Relaxed structures: AuTc on amorphous HfSiO4

The learned potential PET-MAD made the oxide and the electrode by melting and quenching. DFT then relaxed the atoms toward forces of 0.1 eV/Å.

A periodic stack of oxide and electrode (Au39Hf19O76Si19Tc39), relaxed in r2SCAN:
192
Lattice="10.5 0 0 0 10.5 0 0 0 27.7156" pbc="T T T"
O 6.643 7.117 0.216
Si 9.548 1.735 0.297
O 0.532 1.065 0.578
O 6.043 2.601 0.617
O 4.983 9.223 0.641
O 1.302 8.986 0.764
O 9.978 6.282 1.137
Hf 9.602 8.212 1.208
Si 6.328 8.403 1.17
O 7.797 9.136 1.162
Hf 5.018 0.958 1.257
O 3.095 6.67 1.336
O 8.635 1.536 1.568
O 5.103 5.122 1.841
O 3.057 0.918 1.867
O 8.182 4.52 2.182
Hf 6.351 3.779 2.411
Si 3.621 5.558 2.365
Hf 1.345 10.332 2.353
O 6.289 0.255 2.475
O 2.7 4.22 2.511
Si 9.279 5.645 2.454
O 9.95 9.695 2.588
O 6.023 7.851 2.666
O 4.91 2.351 2.844
O 8.506 7.072 2.921
Hf 8.155 0.193 3.121
Hf 3.032 2.458 3.281
O 10.38 5.383 3.582
O 2.114 9.034 3.581
O 1.252 1.288 3.808
O 3.668 6.225 3.827
Si 7.214 7.717 3.767
O 6.138 4.26 4.34
O 7.727 9.121 4.274
O 8.475 1.331 4.692
O 6.769 6.745 4.949
Si 1.865 8.687 5.15
O 3.159 1.991 5.22
O 0.527 7.786 5.338
Si 1.772 1.192 5.42
Si 3.341 6.259 5.404
Si 6.098 5.37 5.493
Hf 0.16 5.839 5.466
O 9.289 4.023 5.604
O 2.024 5.378 5.764
O 3.095 7.825 5.784
O 1.804 10.144 5.894
O 4.64 5.666 6.139
O 0.72 2.011 6.292
Hf 9.287 2.049 6.301
O 6.961 4.953 6.785
Si 8.513 4.597 6.962
O 9.437 5.92 7.138
O 8.557 3.231 7.819
Au 9.747 0.394 8.501
Au 0.392 8.482 8.747
Au 6.317 2.219 9.123
Au 8.486 7.04 9.071
Au 5.77 7.477 9.323
Au 3.112 8.017 9.27
Au 4.704 10.328 9.291
Au 1.978 0.126 9.424
Au 3.573 2.476 9.355
Au 3.826 5.245 9.425
Au 7.403 9.85 9.371
Au 1.176 6.069 9.669
Au 0.773 2.611 9.923
Au 6.566 4.899 10.053
Au 9.433 4.746 10.542
Au 8.643 1.7 10.667
Tc 9.885 8.007 11.208
Au 5.977 1.157 11.645
Au 4.675 3.593 11.742
Au 1.999 4.483 11.746
Tc 7.664 6.923 11.698
Tc 5.665 8.893 11.696
Au 0.268 0.046 11.762
Au 3.68 6.79 11.835
Tc 3.342 9.684 11.813
Tc 2.693 1.53 11.926
Tc 7.976 9.672 12.049
Au 7.546 3.549 12.438
Tc 0.707 6.808 12.459
Tc 10.208 3.009 12.602
Tc 9.01 5.822 13.278
Tc 8.733 1.055 13.613
Au 5.794 5.352 13.558
Tc 2.984 3.182 13.901
Tc 6.859 7.858 13.895
Tc 4.386 8.405 13.933
Au 1.681 9.119 13.89
Tc 6.207 10.354 13.95
Tc 3.762 0.557 14.026
Tc 1.057 1.524 13.988
Tc 5.701 2.406 14.209
Au 9.437 8.937 14.188
Tc 0.883 4.425 14.284
Tc 3.119 6.106 14.439
Tc 8.938 3.495 14.979
Au 0.403 6.927 15.184
Tc 8.104 6.078 15.501
Tc 4.278 4.242 15.706
Tc 9.925 0.683 15.805
Tc 5.579 6.693 15.927
Tc 7.465 1.361 15.966
Tc 7.366 9.315 16.036
Tc 2.281 0.485 16.126
Tc 6.703 4.12 16.163
Tc 2.805 7.962 16.173
Tc 4.753 9.504 16.195
Tc 0.828 2.734 16.28
Tc 4.833 1.546 16.357
Tc 2.028 5.199 16.57
Tc 0.76 9.259 16.74
Tc 9.97 4.993 16.878
Tc 3.052 2.891 17.413
Tc 8.846 2.827 17.473
Au 9.067 7.623 17.558
Tc 6.275 7.818 17.727
Tc 7.806 5.145 18.051
Au 4.248 5.452 18.203
Au 8.943 10.315 18.18
Au 6.153 0.185 18.328
Au 1.154 6.909 18.433
Au 6.247 2.943 18.618
Au 3.707 8.184 18.696
Au 3.394 0.445 18.772
Au 0.59 1.533 18.786
Au 1.043 4.19 19.053
O 6.895 6.571 19.305
Au 1.077 9.43 19.372
Au 3.756 3.122 19.862
Au 8.352 1.594 20.239
O 6.609 8.999 20.335
Si 6.617 7.414 20.652
O 5.212 7.003 21.301
O 2.266 6.03 21.508
O 7.797 7.074 21.685
Hf 6.384 10.49 21.663
O 4.484 0.333 21.789
O 5.119 3.746 21.803
Hf 4.127 5.506 21.821
O 9.751 9.027 21.8
O 10.222 6.427 21.959
Si 9.186 7.585 22.243
Si 1.072 5.782 22.546
O 2.062 10.119 22.564
O 0.114 1.642 22.822
O 6.694 1.668 22.826
O 0.818 4.221 22.764
Si 3.325 0.584 22.888
Hf 8.688 2.348 23.026
Si 6.051 3.204 23.006
O 7.496 3.959 23.047
O 2.838 2.117 23.058
O 6.802 9.235 23.114
Hf 0.192 10.178 23.11
O 4.027 5.721 23.718
O 8.938 7.793 23.908
O 1.338 6.488 24.015
O 8.822 0.511 24.09
Hf 1.311 2.857 24.097
Si 7.389 8.372 24.332
O 3.94 0.185 24.377
O 5.253 3.14 24.378
O 6.636 7.04 24.746
O 9.547 3.172 24.781
O 0.512 9.272 24.87
Hf 3.063 5.704 25.409
Si 8.105 0.375 25.548
O 1.718 1.194 25.526
O 2.04 4.064 25.452
Hf 0.07 7.21 25.483
O 7.566 9.348 25.626
Si 3.257 0.611 25.769
O 7.028 1.486 25.815
O 9.6 5.565 25.929
Si 9.001 4.072 26.059
O 7.356 4.314 26.224
Hf 5.682 2.902 26.293
O 4.348 7.179 26.347
O 4.666 4.696 26.446
Hf 6.11 6.119 26.378
O 1.798 7.055 26.483
O 2.799 9.809 26.637
O 9.287 0.644 26.694
Hf 0.728 10.107 26.747
O 4.248 1.44 26.756
O 9.883 8.475 26.956
O 9.511 3.214 27.363
Hf 3.2 8.045 27.704

A periodic stack of oxide and electrode (Au39Hf19O76Si19Tc39), relaxed in r2SCAN:
192
Lattice="10.5 0 0 0 10.5 0 0 0 27.4819" pbc="T T T"
Hf 9.767 4.383 0.086
O 5.021 0.479 0.303
O 1.237 4.068 0.324
O 8.688 0.675 0.368
O 2.44 10.038 0.389
O 1.548 7.186 0.484
O 3.683 4.949 0.55
O 3.221 2.285 0.877
O 7.366 8.461 0.92
Hf 5.565 9.089 0.907
Si 2.63 3.839 1.054
Hf 1.026 9.025 1.236
O 9.692 2.781 1.6
Hf 8.441 6.973 1.573
Si 9.45 1.202 1.686
O 5.761 3.489 1.781
Hf 4.934 1.773 1.94
O 9.444 5.179 2.032
O 0.303 0.38 2.052
O 6.797 5.976 2.129
O 4.496 8.357 2.416
O 6.199 0.176 2.485
O 9.878 8.145 2.592
O 2.555 3.958 2.654
Si 6.29 4.628 2.847
O 8.581 1.063 3.061
O 2.193 9.473 3.136
Hf 9.437 3.82 3.541
Si 7.354 0.132 3.623
O 7.49 3.849 3.584
Si 3.534 8.627 3.632
O 4.239 1.727 3.781
O 5.106 4.96 3.927
O 7.824 9.101 3.875
Hf 1.104 0.432 4.103
O 0.855 2.491 4.069
Si 1.803 3.873 4.055
Si 9.347 8.551 4.109
O 0.675 5.022 4.171
O 2.959 7.326 4.409
O 10.193 9.78 4.715
O 4.28 9.547 4.76
O 6.903 0.851 4.985
O 9.321 7.225 4.998
O 2.936 3.932 5.193
Si 4.437 4.603 5.355
Hf 5.199 1.607 5.471
O 9.26 4.188 5.514
O 2.138 0.156 5.739
Hf 10.181 5.789 6.034
Si 2.949 6.965 6.012
O 5.305 3.457 6.098
O 4.205 5.947 6.239
Si 3.458 9.834 6.164
O 1.555 6.344 6.449
O 3.204 8.38 6.818
O 4.454 0.39 6.875
Au 8.797 6.79 8.42
Au 9.941 4.386 8.681
Au 10.382 10.451 8.824
Au 5.049 1.927 8.948
Au 5.24 9.616 9.052
Au 2.235 1.626 9.191
Au 2.062 4.311 9.209
Au 8.014 9.273 9.173
Au 4.706 4.643 9.39
Au 7.735 1.466 9.505
Au 7.354 4.202 9.464
Au 0.799 6.948 9.546
Au 3.637 7.12 9.571
Au 2.294 9.461 9.764
Au 6.362 7.084 9.885
Au 10.281 2.198 10.315
Tc 3.977 0.698 11.126
Au 8.524 5.927 11.245
Tc 10.258 8.939 11.204
Tc 5.606 2.874 11.404
Tc 0.392 4.581 11.452
Tc 4.88 8.918 11.539
Tc 2.66 5.54 11.579
Tc 6.507 0.457 11.912
Tc 7.786 8.639 11.883
Tc 2.609 2.78 11.969
Tc 5.856 5.214 12.035
Tc 1.881 7.879 12.038
Tc 1.526 0.393 12.069
Tc 8.075 2.828 12.118
Tc 9.242 0.492 12.439
Tc 0.277 2.687 12.986
Tc 9.699 7.32 13.163
Au 4.311 7.012 13.281
Tc 3.87 4.125 13.444
Tc 3.324 9.683 13.449
Tc 4.829 1.522 13.5
Tc 7.128 6.778 13.634
Tc 9.004 4.583 13.703
Tc 0.515 9.449 13.765
Au 1.105 5.419 13.857
Tc 5.874 9.377 13.852
Tc 6.426 3.748 14.011
Tc 7.392 1.197 14.128
Tc 8.508 9.212 14.257
Au 2.261 1.649 14.522
Tc 9.961 0.991 14.986
Au 2.201 7.569 15.003
Tc 0.133 3.411 15.44
Tc 4.683 2.937 15.723
Tc 8.249 2.919 15.749
Tc 7.871 5.761 15.671
Au 5.136 6.185 15.722
Au 9.976 7.582 15.888
Tc 5.608 0.638 15.959
Au 2.676 4.777 15.974
Tc 4.399 8.957 15.988
Tc 7.049 8.297 16.146
Au 1.663 10.005 16.208
Tc 8.04 0.079 16.43
Tc 6.44 4.104 16.863
Tc 2.88 7.478 17.615
Au 9.973 1.693 17.744
Au 9.352 4.43 17.853
Tc 5.309 7.825 17.942
Au 9.906 9.341 18.135
Au 2.123 1.287 18.238
Au 7.155 1.876 18.319
Au 1.575 3.992 18.342
Au 8.05 6.936 18.327
Au 0.409 6.626 18.351
Au 4.447 2.613 18.493
Au 4.287 5.298 18.486
Au 4.511 10.362 18.534
Tc 2.031 9.034 18.836
Au 7.213 9.631 18.812
Au 6.88 4.588 19.334
Au 3.978 7.656 20.242
O 0.083 1.107 20.681
O 0.97 8.993 20.768
O 10.06 3.773 21.102
O 4.636 2.882 21.297
O 9.768 6.407 21.374
O 7.588 4.815 21.509
Si 0.284 10.259 21.529
Si 0.282 2.435 21.648
O 1.915 2.625 21.694
Si 9.171 4.96 21.802
O 9.426 9.419 22.023
Si 3.43 2.293 22.189
Hf 5.773 4.268 22.209
Hf 0.421 7.658 22.345
O 3.615 0.715 22.477
O 4.595 5.758 22.562
O 2.436 8.107 22.737
O 1.11 10.421 22.95
O 10.014 1.899 22.978
O 1.259 5.908 23.261
O 9.376 4.847 23.416
O 3.731 3.146 23.582
O 6.847 0.038 23.684
Hf 3.229 6.543 23.728
Hf 3.071 9.828 23.72
Hf 8.456 9.35 23.751
O 7.25 7.792 23.916
O 6.545 3.892 23.95
O 1.068 3.454 24.1
Si 0.322 4.844 24.144
O 10.074 7.999 24.205
O 4.542 8.141 24.244
Hf 0.58 1.555 24.64
Si 6.006 7.808 24.956
O 9.302 0.131 25.144
Si 6.167 0.19 25.132
O 4.552 0.367 25.09
O 1.999 0.058 25.227
Si 3.432 3.471 25.152
O 3.238 5.101 25.258
O 2.149 7.406 25.42
O 0.111 5.336 25.668
O 5.917 6.338 25.652
O 2.357 2.428 25.791
Hf 6.355 4.367 25.802
O 7.08 1.299 25.94
O 6.384 9.189 25.865
O 4.768 3.163 26.037
O 9.821 2.31 26.134
Hf 0.206 7.431 26.114
Si 8.675 1.142 26.296
Hf 3.289 0.848 26.744
O 7.908 4.019 26.875
Hf 3.174 6.561 27.015
O 4.473 7.934 27.229
O 10.333 9.02 27.189
O 9.27 6.464 27.334

A periodic stack of oxide and electrode (Au39Hf19O76Si19Tc39), relaxed in r2SCAN:
192
Lattice="10.5 0 0 0 10.5 0 0 0 27.2621" pbc="T T T"
Hf 0.015 3.03 0.286
O 8.583 2.877 0.439
O 2.001 6.311 0.545
Si 0.692 9.921 0.59
Hf 8.808 7.355 0.767
O 6.781 0.194 0.91
O 10.311 8.681 1.055
O 10.425 0.807 1.209
O 2.185 10.08 1.219
Si 3.764 9.74 1.263
O 3.969 8.141 1.356
O 7.311 8.107 1.636
O 0.979 3.482 1.937
O 6.453 3.985 1.987
O 3.627 4.5 1.999
O 9.42 5.98 2.049
Hf 2.969 6.707 2.161
O 4.628 10.371 2.473
Si 2.332 3.64 2.727
Si 5.117 4.548 2.718
Hf 6.816 9.72 2.687
Si 9.831 0.768 2.831
O 5.098 6.158 3.041
O 8.702 10.156 3.03
O 9.152 2.193 3.194
O 2.985 2.27 3.168
O 1.812 7.649 3.399
Si 9.167 6.124 3.625
O 0.645 0.462 3.708
O 6.389 1.133 3.823
Hf 7.373 2.828 3.765
O 2.062 4.783 3.877
O 7.576 5.994 3.92
Hf 4.314 1.2 4.126
O 5.187 3.655 4.052
O 6.196 8.349 4.148
O 9.764 7.523 4.19
Si 6.17 6.771 4.26
O 9.924 4.908 4.402
Si 0.805 7.74 4.678
O 3.084 10.297 4.65
Si 1.526 0.037 5.012
Si 0.907 4.957 5.076
O 0.926 9.103 5.513
O 7.254 3.298 5.596
O 5.629 5.997 5.573
O 1.156 6.463 5.639
O 4.248 2.192 5.923
O 1.498 1.183 6.125
O 1.085 3.833 6.163
Hf 5.423 4.058 6.168
Hf 2.515 2.717 6.94
O 3.654 4.405 7.023
Au 6.563 6.282 8.118
Au 6.571 2.961 8.586
Au 9.617 2.174 8.719
Au 3.83 5.829 8.748
Au 0.941 5.934 8.743
Au 9.108 7.387 8.671
Au 1.322 8.624 8.685
Au 1.688 0.842 8.895
Au 4.586 1.043 8.923
Au 4.067 8.781 8.902
Au 9.435 10.007 8.873
Au 8.785 4.724 9.148
Au 6.809 8.828 9.282
Au 1.557 3.482 9.588
Au 7.539 0.905 10.301
Tc 6.279 4.966 10.368
Tc 5.049 7.072 10.809
Au 2.256 7.006 11.005
Au 2.168 9.786 11.109
Au 3.157 1.861 11.238
Tc 3.717 4.655 11.276
Tc 10.339 5.156 11.35
Au 10.213 8.025 11.342
Tc 9.948 2.679 11.365
Au 5.261 10.034 11.394
Au 5.793 2.588 11.636
Au 7.708 6.994 11.596
Tc 9.945 0.239 11.662
Tc 8.018 4.115 12.039
Tc 1.625 3.791 12.366
Tc 7.679 9.67 12.702
Tc 4.063 8.125 12.948
Au 5.702 5.356 12.966
Tc 8.091 1.653 13.102
Tc 1.266 1.301 13.257
Tc 3.015 5.769 13.344
Tc 3.405 0.098 13.389
Tc 1.474 8.567 13.45
Tc 4.183 3.129 13.794
Tc 5.798 0.93 13.926
Au 0.411 5.93 13.945
Tc 9.082 7.988 13.868
Au 9.966 3.389 14.038
Tc 9.903 10.402 14.139
Tc 8.187 5.568 14.216
Au 6.342 7.639 14.39
Tc 6.666 3.433 14.801
Tc 2.061 3.726 15.064
Tc 2.995 7.768 15.235
Tc 4.486 5.683 15.293
Tc 7.562 9.974 15.27
Tc 4.708 9.628 15.403
Tc 1.713 10.185 15.51
Tc 3.589 1.51 15.566
Tc 8.5 1.74 15.578
Tc 0.32 8.021 15.677
Tc 0.56 1.81 15.928
Tc 9.319 4.791 16.281
Tc 1.844 5.865 16.33
Tc 4.687 3.595 16.41
Tc 8.388 7.55 16.407
Tc 6.002 1.282 16.544
Tc 6.79 5.609 16.52
Au 9.687 10.015 17.171
Tc 7.358 3.39 17.256
Au 4.948 7.54 17.382
Tc 10.349 6.549 17.671
Au 2.108 8.447 17.796
Au 1.371 3.644 17.878
Au 6.947 9.502 17.913
Au 4.21 10.239 18.057
Au 1.642 0.792 18.202
Au 9.565 2.092 18.347
Au 3.663 5.271 18.288
Au 3.994 2.433 18.682
Au 7.245 6.929 18.944
Au 8.696 4.634 19.126
Au 6.782 1.724 19.19
O 0.626 6.981 19.426
O 9.766 8.896 20.715
Si 10.472 7.463 20.79
O 5.218 0.11 21.127
O 2.496 1.07 21.143
O 9.467 6.226 21.279
O 7.878 0.002 21.366
O 10.387 0.8 21.557
O 0.835 3.312 21.647
Si 3.649 0.024 21.7
O 3.315 8.964 21.659
Si 6.492 9.828 21.827
Si 9.396 10.05 21.805
Si 1.169 1.741 21.873
O 5.932 5.228 21.92
O 6.578 8.204 21.918
O 1.012 7.347 22.023
Hf 7.459 6.312 22.056
Hf 0.514 5.18 22.51
O 2.536 5.58 22.498
O 8.612 4.631 23.046
O 7.019 2.313 23.074
O 4.495 3.056 23.15
Hf 4.295 4.938 23.089
O 3.785 0.517 23.248
Hf 2.762 7.767 23.17
O 9.39 9.381 23.285
O 6.244 10.13 23.432
O 1.409 1.606 23.532
Si 8.115 3.224 23.733
O 4.56 6.898 23.668
O 1.57 9.429 23.72
O 10.086 6.474 23.933
Hf 5.413 1.548 23.986
O 9.44 2.344 23.972
O 7.256 6.792 24.076
O 0.886 4.125 24.261
Hf 5.839 8.344 24.343
Si 0.458 2.56 24.462
Hf 0.035 8.393 24.628
O 3.911 9.022 24.738
O 1.761 7.142 24.921
Hf 2.644 0.034 24.988
O 3.548 4.708 25.103
O 7.601 3.885 25.172
Hf 8.665 5.779 25.173
O 3.614 1.892 25.392
O 6.235 1.193 25.782
O 0.585 1.975 25.941
O 9.247 7.614 26.014
Si 3.665 3.368 26.099
Hf 1.697 5.463 26.06
O 6.409 9.036 26.074
O 0.948 9.799 26.209
O 10.289 4.832 26.488
Si 6.018 10.454 26.801
O 5.061 3.538 26.875
O 2.297 3.652 26.927
O 7.654 5.75 27.018
O 4.355 10.333 27.107
Hf 7.011 3.868 27.189

A periodic stack of oxide and electrode (Au39Hf19O76Si19Tc39), relaxed in r2SCAN:
192
Lattice="10.5 0 0 0 10.5 0 0 0 27.1099" pbc="T T T"
O 9.506 1.617 0.08
O 3.691 9.756 0.342
Si 0.563 1.423 0.446
Hf 5.104 1.234 0.453
O 10.034 6.385 0.513
O 6.867 2.117 0.574
O 0.91 10.353 0.652
O 2.038 4.384 0.869
Si 8.384 2.345 0.998
O 8.741 3.897 1.105
O 7.254 7.092 1.156
Hf 1.27 6.161 1.346
O 9.654 8.741 1.553
Si 3.409 8.972 1.74
O 1.827 8.27 1.775
O 6.208 10.378 1.793
O 3.841 1.696 1.896
O 0.869 2.076 1.926
O 4.266 4.766 1.932
O 4.511 7.835 1.949
Si 0.543 9.407 1.915
Hf 8.652 5.641 2.006
Hf 2.764 3.165 2.326
O 8.559 1.439 2.457
Si 7.125 0.628 2.888
O 10.485 5.566 2.875
O 3.322 9.974 2.979
Hf 6.121 7.921 3.165
O 0.558 10.146 3.344
O 7.765 4.586 3.473
Si 4.109 5.26 3.503
O 2.483 5.734 3.522
O 8.139 7.177 3.591
O 6.386 1.727 3.778
O 7.612 9.839 3.809
Hf 0.08 1.622 3.922
O 5.285 6.259 3.929
O 1.546 3.142 3.982
O 3.968 3.749 4.166
O 5.21 9.033 4.484
Si 3.871 9.938 4.517
O 9.748 3.391 4.734
Hf 0.81 4.988 4.722
Si 8.334 4.237 4.912
Si 8.992 7.265 4.978
O 0.06 7.708 4.993
O 4.11 0.943 5.083
O 9.505 0.19 5.341
O 2.695 9.183 5.342
O 1.334 1.118 5.434
Si 8.042 9.966 5.411
O 9.133 5.664 5.485
Hf 5.997 1.992 5.694
Hf 2.845 2.664 5.75
Hf 0.839 9.559 5.676
O 7.326 3.498 5.888
O 8.194 8.392 5.866
O 6.994 0.344 6.239
O 1.83 4.346 6.222
O 4.545 2.917 6.676
Au 3.933 8.291 8.098
Au 1.278 8.975 8.332
Au 3.425 1.421 8.435
Au 3.635 5.675 8.549
Au 6.199 6.485 8.946
Au 9.184 9.117 8.937
Au 6.421 9.201 8.913
Au 8.894 6.337 9.005
Au 1.886 3.603 9.15
Au 7.104 3.876 9.253
Au 6.065 1.336 9.399
Au 1.045 6.224 9.385
Au 0.967 1.017 9.488
Au 8.762 1.274 9.512
Au 9.746 3.806 9.591
Au 4.498 3.587 10.169
Au 3.938 9.941 10.205
Tc 7.861 7.917 10.986
Au 1.921 8.2 11.08
Au 3.15 5.674 11.387
Au 5.121 7.836 11.541
Au 6.473 5.37 11.582
Tc 9.941 7.396 11.75
Tc 4.403 1.432 11.909
Tc 10.338 2.249 11.877
Au 9.506 10.155 11.868
Au 6.766 10.309 11.931
Tc 6.689 2.662 11.96
Tc 2.123 3.007 11.981
Tc 0.317 5.085 11.981
Au 1.811 0.175 12.075
Tc 8.693 4.207 13.006
Tc 4.62 3.757 13.152
Tc 4.187 9.769 13.263
Au 7.899 6.827 13.448
Tc 2.383 7.374 13.612
Tc 8.31 1.772 13.678
Tc 4.88 6.303 13.689
Tc 3.05 1.69 13.917
Tc 2.296 4.942 13.872
Tc 5.709 1.156 14.127
Tc 10.032 8.618 14.098
Tc 0.147 0.693 14.229
Tc 0.234 3.237 14.166
Tc 10.434 6.12 14.287
Tc 6.361 8.883 14.329
Tc 6.622 3.896 14.539
Tc 2.185 9.594 14.873
Tc 8.055 10.187 15.348
Tc 8.945 4.452 15.736
Tc 6.406 6.362 15.674
Tc 4.062 7.686 15.692
Au 4.083 4.789 15.821
Tc 4.636 10.101 15.922
Tc 1.34 7.436 15.987
Tc 8.689 7.564 15.963
Tc 7.269 2.049 16.087
Tc 1.269 4.575 16.123
Tc 9.681 2.099 16.193
Au 1.833 1.71 16.318
Au 4.522 2.232 16.408
Au 10.497 9.694 16.769
Tc 6.415 8.573 17.06
Tc 10.109 6.059 17.256
Au 6.506 4.205 17.523
Tc 2.603 6.243 17.644
Au 2.736 9.104 17.838
Tc 5.001 6.587 17.875
Au 8.097 0.223 18.027
Tc 5.391 0.189 18.213
Au 7.738 6.552 18.425
Au 9.046 3.825 18.501
Au 0.076 1.35 18.653
Au 4.019 3.935 18.724
Au 2.924 1.208 18.791
Au 1.293 3.949 18.758
Tc 5.122 8.685 19.235
Au 3.562 6.409 20.141
O 0.33 7.588 20.055
O 8.587 9.069 20.508
O 6.944 0.634 20.675
O 5.049 2.469 20.842
Si 10.043 8.666 21.018
Si 0.892 6.735 21.372
O 6.115 8.692 21.352
Si 7.412 9.764 21.384
Si 6.406 1.941 21.518
O 0.732 5.171 21.488
O 1.981 2.589 21.57
O 0.444 9.835 21.616
O 7.621 2.972 21.777
O 2.135 7.512 22.031
Hf 3.668 1.938 22.272
O 10.055 7.475 22.27
O 3.338 10.468 22.329
O 3.557 4.357 22.669
O 4.905 6.655 22.697
Si 5.994 7.853 22.811
Hf 1.473 3.957 22.922
Hf 1.892 9.398 22.929
O 7.901 10.01 22.88
O 5.841 1.467 23.002
O 7.43 7.232 23.11
Si 4.623 5.236 23.47
Hf 7.684 3.519 23.668
O 5.975 4.493 23.868
O 9.098 4.847 23.86
O 5.545 8.949 23.928
O 0.372 2.674 24.015
Hf 9.109 6.764 24.012
O 2.851 2.365 24.13
O 1.342 5.732 24.232
O 1.39 0.135 24.425
Hf 7.021 0.254 24.545
O 2.756 8.128 24.626
Si 1.469 1.719 24.737
O 7.85 1.983 24.821
O 3.864 5.662 24.915
Si 2.414 6.563 25.062
O 10.186 7.961 25.221
Hf 4.343 9.059 25.607
O 5.263 0.34 25.695
O 7.872 6.817 25.821
O 7.932 9.669 25.953
O 1.481 1.954 26.36
O 5.4 7.69 26.4
O 4.301 2.929 26.723
O 2.438 6.529 26.697
Si 6.576 6.67 26.808
Hf 9.058 8.286 26.755
O 5.976 5.207 26.887
Hf 4.047 4.762 26.97

A periodic stack of oxide and electrode (Au39Hf19O76Si19Tc39), relaxed in r2SCAN:
192
Lattice="10.5 0 0 0 10.5 0 0 0 28.15" pbc="T T T"
O 2.647 1.015 0.033
O 0.376 10.021 0.049
O 9.168 3.162 0.231
Hf 7.329 6.32 0.168
O 3.483 8.602 0.333
O 6.011 4.922 0.573
Si 4.696 4.055 0.868
O 3.307 5.001 0.936
O 8.371 0.241 1.155
Hf 10.403 6.949 1.377
O 1.997 6.936 1.567
O 6.576 7.592 1.711
Si 0.624 10.113 1.66
Hf 8.885 2.111 1.789
O 8.713 5.965 1.885
Si 3.563 9.134 1.939
Hf 6.753 9.598 1.911
O 4.883 10.104 2.031
O 0.7 4.875 2.117
O 2.139 9.885 2.134
Si 2.236 5.429 2.161
O 10.175 8.884 2.201
O 0.126 1.048 2.298
O 4.789 3.362 2.309
O 7.072 2.138 2.562
O 3.812 8.02 3.066
Si 6.081 3.194 3.3
O 9.544 3.046 3.523
O 6.77 4.654 3.509
O 0.227 6.919 3.509
O 2.909 5.145 3.578
Hf 6.901 6.658 3.591
O 7.735 8.873 3.578
Hf 9.837 5.106 3.779
O 2.262 2.139 4.226
Hf 0.411 1.72 4.303
Hf 9.561 8.403 4.273
O 0.354 10.116 4.477
O 5.527 2.54 4.662
O 8.58 6.501 4.654
O 5.658 7.127 4.951
O 3.427 10.02 4.979
O 0.759 4.642 5.068
Si 2.313 5.161 5.136
Hf 3.912 7.978 5.08
Hf 3.753 2.322 5.442
O 2.516 6.681 5.604
O 3.219 4.115 5.979
O 10.362 1.279 6.185
O 9.603 8.964 6.231
Si 0.164 10.178 6.169
Si 3.148 10.104 6.584
O 1.563 9.834 6.894
O 3.562 1.122 7.014
O 4.013 8.814 7.045
Au 5.437 9.515 8.719
Au 2.546 4.96 8.847
Au 9.515 7.895 9.225
Au 9.246 0.614 9.275
Au 10.38 4.917 9.277
Au 3.156 0.882 9.399
Au 8.283 3.151 9.47
Au 1.009 9.67 9.658
Au 5.887 1.451 9.889
Au 8.012 5.815 10.173
Au 0.504 2.43 10.387
Au 1.387 6.973 10.396
Au 7.5 9.452 10.364
Au 3.72 3.212 10.623
Au 3.562 8.869 10.678
Au 3.984 5.958 11.052
Au 6.311 3.972 11.383
Au 6.311 7.366 11.588
Tc 2.116 0.667 11.786
Au 7.867 1.593 11.815
Au 1.635 4.601 11.818
Tc 9.371 7.997 11.985
Tc 10.274 0.243 12.1
Tc 5.439 9.964 12.295
Tc 1.313 8.807 12.454
Tc 5.035 1.769 12.603
Tc 8.232 5.557 12.926
Au 10.062 3.263 13.091
Tc 3.826 7.727 13.121
Tc 7.837 9.587 13.091
Tc 2.854 2.635 13.385
Au 5.565 5.607 13.574
Au 0.303 6.258 13.64
Tc 7.347 3.348 14.008
Au 3.461 10.309 14.094
Tc 2.808 5.143 14.247
Tc 8.752 1.023 14.265
Tc 5.964 8.352 14.285
Au 0.965 1.054 14.429
Tc 10.133 9.063 14.359
Tc 8.348 7.271 14.633
Tc 4.92 3.256 14.749
Tc 6.088 0.959 14.891
Tc 2.139 7.96 14.874
Tc 9.128 4.621 15.331
Tc 1.407 3.639 15.491
Tc 4.332 6.664 15.819
Tc 3.161 1.879 15.912
Tc 7.748 9.727 15.877
Tc 6.422 4.849 16.148
Tc 7.937 2.507 16.279
Tc 1.255 6.069 16.298
Tc 4.818 9.276 16.299
Tc 10.495 8.318 16.646
Tc 2.181 10.054 16.55
Au 10.006 0.651 16.689
Tc 3.572 4.423 16.716
Tc 6.506 7.314 16.851
Tc 8.935 6.398 16.951
Tc 5.536 2.545 17.089
Tc 2.873 7.892 17.454
Tc 6.336 0.239 17.625
Au 10.094 3.997 17.802
Au 1.499 2.013 18.116
Tc 3.851 0.347 18.211
Tc 4.946 5.903 18.414
Au 8.463 9.279 18.484
Au 7.214 4.069 18.7
Tc 5.042 8.571 18.705
Au 2.116 5.257 18.871
Au 0.728 9.883 18.91
Au 8.798 1.676 18.985
Au 0.094 7.012 19.092
Au 3.857 3.1 19.191
Au 7.706 6.71 19.25
Au 6.157 1.703 19.884
Au 2.594 8.212 20.119
O 4.741 5.981 20.684
Au 4.494 10.169 20.744
O 8.996 9.75 21.161
O 7.332 7.566 21.431
Hf 3.031 5.159 21.469
O 1.171 1.429 21.597
Hf 9.77 0.994 21.761
Si 8.645 8.399 21.942
O 3.063 3.281 22
O 9.94 7.44 21.978
O 6.903 4.529 22.141
Hf 6.017 6.241 22.2
O 8.647 2.502 22.261
O 1.404 5.827 22.273
Si 2.313 1.974 22.591
O 9.445 4.955 22.724
Si 8.229 3.925 22.831
O 3.42 0.818 22.933
Si 10.47 6.192 22.862
O 4.178 5.854 23.242
O 8.289 8.798 23.471
O 5.674 9.432 23.484
O 9.97 0.365 23.625
O 1.592 2.338 24.006
O 6.474 6.983 24.048
Si 6.855 8.532 24.122
O 5.99 1.802 24.293
Hf 4.675 0.396 24.35
O 7.77 3.772 24.428
O 0.012 6.59 24.433
O 2.426 4.654 24.606
Si 3.912 5.271 24.764
O 5.097 4.176 25
Si 6.345 3.161 25.076
Si 1.496 3.462 25.149
Si 10.265 0.074 25.152
O 10.459 3.806 25.399
O 1.329 0.113 25.53
O 7.058 9.094 25.668
O 9.773 9.085 25.767
O 3.749 1.214 25.974
O 3.764 6.16 26.113
O 4.493 9.363 26.118
O 9.312 0.956 26.211
Hf 10.234 7.137 26.246
O 6.939 2.937 26.549
Hf 8.837 3.608 26.496
O 1.679 8.089 26.541
O 2.08 3.111 26.63
O 8.598 5.599 26.817
Si 5.88 8.814 26.785
Hf 2.538 9.97 26.92
Si 3.23 2.148 27.202
O 5.989 7.286 27.227
Hf 8.802 9.911 27.458
O 0.733 6.144 27.718
Hf 2.715 6.819 27.655
O 4.418 3.007 27.846
O 9.045 7.864 28.004
O 6.648 9.681 27.96
